Relaxed crystal structures

Sc4N3S (R-3m), relaxed in r2SCAN:
{"group": "R-3m", "cell": {"a": 3.276, "c": 33.08}, "sites": [["N", "3a", 0, 0, 0], ["Sc", "6c", 0, 0, 0.3707], ["N", "6c", 0, 0, 0.2538], ["Sc", "6c", 0, 0, 0.1127], ["S", "3b", 0, 0, 0.5]]}

Sc2B2S (P-6m2), relaxed in r2SCAN:
{"group": "P-6m2", "cell": {"a": 3.284, "c": 6.913}, "sites": [["Sc", "2g", 0, 0, 0.2449], ["B", "1c", "1/3", "2/3", 0], ["B", "1e", "2/3", "1/3", 0], ["S", "1d", "1/3", "2/3", 0.5]]}

Sc3B4S (P-6m2), relaxed in r2SCAN:
{"group": "P-6m2", "cell": {"a": 3.229, "c": 10.459}, "sites": [["Sc", "1a", 0, 0, 0], ["Sc", "2g", 0, 0, 0.3296], ["B", "2h", "1/3", "2/3", 0.1661], ["B", "2i", "2/3", "1/3", 0.1709], ["S", "1d", "1/3", "2/3", 0.5]]}

Sc2ZrB4S (P-6m2), relaxed in r2SCAN:
{"group": "P-6m2", "cell": {"a": 3.232, "c": 10.485}, "sites": [["Zr", "1a", 0, 0, 0], ["Sc", "2g", 0, 0, 0.33], ["B", "2h", "1/3", "2/3", 0.1676], ["B", "2i", "2/3", "1/3", 0.1715], ["S", "1d", "1/3", "2/3", 0.5]]}

Sc3B4S (R-3m), relaxed in r2SCAN:
{"group": "R-3m", "cell": {"a": 3.235, "c": 31.149}, "sites": [["Sc", "3a", 0, 0, 0], ["Sc", "6c", 0, 0, 0.1108], ["B", "6c", 0, 0, 0.389], ["B", "6c", 0, 0, 0.2762], ["S", "3b", 0, 0, 0.5]]}

Sc2BeBS (P-6m2), relaxed in r2SCAN:
{"group": "P-6m2", "cell": {"a": 3.49, "c": 6.712}, "sites": [["Sc", "2g", 0, 0, 0.2465], ["Be", "1c", "1/3", "2/3", 0], ["B", "1e", "2/3", "1/3", 0], ["S", "1d", "1/3", "2/3", 0.5]]}

Sc3B2NS (R3m), relaxed in r2SCAN:
{"group": "R3m", "cell": {"a": 3.258, "c": 28.442}, "sites": [["Sc", "3a", 0, 0, 0], ["Sc", "3a", 0, 0, 0.121], ["Sc", "3a", 0, 0, 0.8744], ["B", "3a", 0, 0, 0.3915], ["B", "3a", 0, 0, 0.7255], ["N", "3a", 0, 0, 0.5016], ["S", "3a", 0, 0, 0.2708]]}

Sc4N3S (P63/mmc), relaxed in r2SCAN:
{"group": "P6_3/mmc", "cell": {"a": 3.274, "c": 22.093}, "sites": [["Sc", "4f", "1/3", "2/3", 0.056], ["Sc", "4e", 0, 0, 0.1687], ["N", "2a", 0, 0, 0], ["N", "4f", "1/3", "2/3", 0.619], ["S", "2c", "1/3", "2/3", 0.25]]}

Sc4N3S (R-3m), relaxed in r2SCAN:
{"group": "R-3m", "cell": {"a": 3.272, "c": 66.322}, "sites": [["Sc", "3a", 0, 0, 0], ["Sc", "3b", 0, 0, 0.5], ["Sc", "6c", 0, 0, 0.2963], ["Sc", "6c", 0, 0, 0.2423], ["Sc", "6c", 0, 0, 0.1289], ["N", "6c", 0, 0, 0.3534], ["N", "6c", 0, 0, 0.4409], ["N", "6c", 0, 0, 0.1863], ["S", "6c", 0, 0, 0.0641]]}
